Crystal record: Ti5VRhNi (Pmm2)

Ti5VRhNi was derived from V6RhNi (Pm-3; itself a constructed crystal) by replacing 83.3% of the V by Ta in an ordered pattern, then replacing Ta by Ti.

Method
PBEsol: plane-wave DFT, gave the structure
HSE06: hybrid DFT, relaxed for itself
PET-OMat-S: machine-learned potential, relaxed for itself
r2SCAN: meta-GGA DFT, relaxed for itself

Computing times, on virtual CPUs of a shared AMD EPYC server
Method | k-points | One run
PBEsol | 7×7×7 | 84 s on 1 CPU
r2SCAN | 7×7×7 | 57 s on 1 CPU
HISS | 6×6×6 | 2.8 min on 4 CPUs
HSE06 | 6×6×6 | 79 s on 4 CPUs
PET-OMat-S | n/a | under 1 s on 1 CPU
One run is the wall time to compute the 8-atom cell from scratch, at fixed geometry with those k-points, plus any analysis of its bands, orbitals and charges, which differs between methods.

The properties listed below are for a state with no moment on Ni. HSE06 tends to make a metal's bands too wide and its moments too large, so a GGA is often nearer to measurement. The density of states is a broadened average over interpolated bands, and can be 20% or more from the value at the Fermi level itself.

Structure
The crystal is orthorhombic (Pmm2). Its primitive cell in fractional coordinates:
a, b, c = 4.913, 4.893, 4.812 Å; α, β, γ = 90°, 90°, 90°
Ti 0.2433 0 0.5043
Ti 0.7567 0 0.5043
Ti 0.5 0.248 0.9997
Ti 0.5 0.752 0.9997
Ti 0 0.5 0.2427
V 0 0.5 0.7493
Ni 0 0 0.9977
Rh 0.5 0.5 0.5024

Properties
Method | Formation energy (eV/atom) | Volume per atom (Å³) | Bulk modulus (GPa) | Density of states at E_F (states/eV per atom)
PBEsol | −0.311 | 14.46 | n/a | 1.18
HSE06 | −0.287 | 14.78 | n/a | 0.71
PET-OMat-S | −0.300 | 14.99 | 147 | n/a
r2SCAN | −0.297 | 14.83 | n/a | 1.12

It has no band gap in PBEsol. It has none in HISS or HSE06 either.

Stability
At 0 K, PET-OMat-S finds no imaginary vibration in a supercell of 64 atoms.